Relaxed surfaces of HgZnGeS4 (I-4)

Miller indices refer to the conventional cell with roughly a = 5.6 Å, c = 10.0 Å. A slab's termination, or an adsorbate's site, needn't be the most stable one. Unless it was free, the lattice is the bulk crystal's, which may come from another functional.

A (101) slab (3 Ge, 3 Hg, 12 S and 3 Zn atoms), relaxed in r2SCAN+rVV10 with the first 7 atoms held:
21
Lattice="5.6657 0 0 -2.8329 5.7088 0 0 0 27.4339" pbc="T T F"
S -1.271 4.824 11.989
Hg 2.833 2.897 12.569
S 4.293 0.92 13.239
Ge 0 5.049 13.799
S 1.271 3.375 14.524
Zn 0 1.492 15.029
S -1.46 5.368 15.445
S 1.835 1.725 6.935
Hg 0.174 0.5 8.145
S -1.384 3.815 8.269
Ge 2.85 2.231 8.801
S 4.03 0.52 9.704
Zn -0.038 4.268 10.078
S 1.408 2.514 10.491
S 4.43 1.997 16.94
Hg 2.818 0.158 17.501
S 1.409 3.787 18.036
Ge -0.006 2.218 18.8
Zn 3.128 4.187 19.406
S 1.288 0.537 19.499
S -1.282 2.69 20.485

A (100) slab (4 Ge, 4 Hg, 16 S and 4 Zn atoms), relaxed in r2SCAN+rVV10:
28
Lattice="5.6657 0 0 0 9.9126 0 0 0 25.5585" pbc="T T F"
S 4.655 6.054 7.028
S 1.342 8.69 7.205
Ge 0.013 7.44 8.371
Hg 2.995 5.619 8.674
Zn 2.545 9.49 8.898
S 4.293 8.471 9.839
S 1.573 1.398 9.874
S 4.233 3.58 10.048
S 1.177 6.363 10.02
Zn 5.649 4.841 11.348
Hg 0.018 0.074 11.392
Ge 2.852 2.484 11.358
S 1.381 3.544 12.649
S 4.427 6.302 12.726
S 4.072 1.346 12.833
S 1.452 8.5 12.909
Hg 2.815 5.03 14.167
Ge 5.646 7.44 14.2
Zn 2.85 9.797 14.211
S 1.656 1.406 15.539
S 4.266 8.536 15.51
S 4.205 3.515 15.72
S 1.26 6.355 15.684
Zn 0.288 4.534 16.661
Hg 5.504 0.662 16.885
Ge 2.82 2.484 17.188
S 1.491 3.734 18.354
S 3.844 1.098 18.53

A (211) slab (5 Ge, 5 Hg, 20 S and 5 Zn atoms), relaxed in r2SCAN+rVV10 with the first 12 atoms held:
35
Lattice="6.373 0 0 -1.1824 10.1695 0 0 0 25.9982" pbc="T T F"
S 1.069 8.084 11.267
Zn 5.191 8.591 11.564
S 0.214 4.137 11.98
Ge 4.523 4.938 12.177
S 6.275 0.529 12.546
Hg 3.855 1.285 12.791
S 4.159 7.003 12.917
S 3.588 3.642 13.722
Zn 1.336 4.149 14.019
S 1.55 9.865 14.435
Ge 0.668 0.496 14.632
S 1.238 6.257 15.001
S 2.517 3.127 7.049
Ge 0.653 3.84 7.705
S 1.289 9.214 7.651
S 5.525 2.249 7.893
S 0.081 5.825 8.024
Hg 0.491 0.258 8.176
Zn 3.6 2.867 9.114
S 4.148 8.681 9.506
Ge 2.052 9.35 9.692
S 3.704 4.944 10.109
Hg 1.293 5.798 10.288
S 2.755 1.235 10.48
Hg 5.178 6.98 15.28
S 0.607 2.559 15.51
S 4.915 9.369 16.157
Zn 2.61 9.749 16.543
Zn 5.235 3.412 16.882
S 4.142 5.513 17.104
Ge 1.959 6.182 17.092
S 4.194 1.575 17.843
S 1.811 8.138 18.003
Hg 2.31 2.923 18.078
S 0.718 4.653 18.304

A (121) slab (5 Ge, 5 Hg, 20 S and 5 Zn atoms), relaxed in r2SCAN+rVV10 with the first 13 atoms held:
35
Lattice="6.373 0 0 1.1824 10.1695 0 0 0 26.2443" pbc="T T F"
S 4.121 1.014 10.916
Ge 5.705 5.231 11.366
S 3.641 4.536 11.81
Hg 5.037 8.884 11.98
S 2.617 8.185 12.358
S 1.031 1.463 12.835
Zn 2.518 6.02 13.207
S 6.64 5.456 13.37
Ge 1.85 9.673 13.821
S 6.159 8.978 14.265
Hg 6.373 3.157 14.435
S 3.953 2.457 14.813
S 3.55 5.905 15.29
S 5.406 9.329 7.645
S 3.725 2.726 7.776
S 2.629 6.442 7.92
Zn 4.453 7.486 8.578
Hg 1.576 8.523 8.577
Ge 3.363 0.869 8.815
S 1.085 0.656 8.919
Hg 2.672 4.271 9.403
S 6.535 3.793 9.931
S 5.932 7.183 10.314
Zn 6.359 1.612 10.76
Zn 3.91 0.331 15.699
S 2.814 9.909 15.808
Ge 3.198 3.934 16.326
S 1.091 3.288 16.734
Hg 2.643 7.636 16.879
Zn 6.071 4.849 17.637
S 4.928 0.227 17.778
S 6.966 6.847 18.175
S 4.109 4.05 18.286
Ge 5.489 8.465 18.356
S 3.694 7.908 19.259
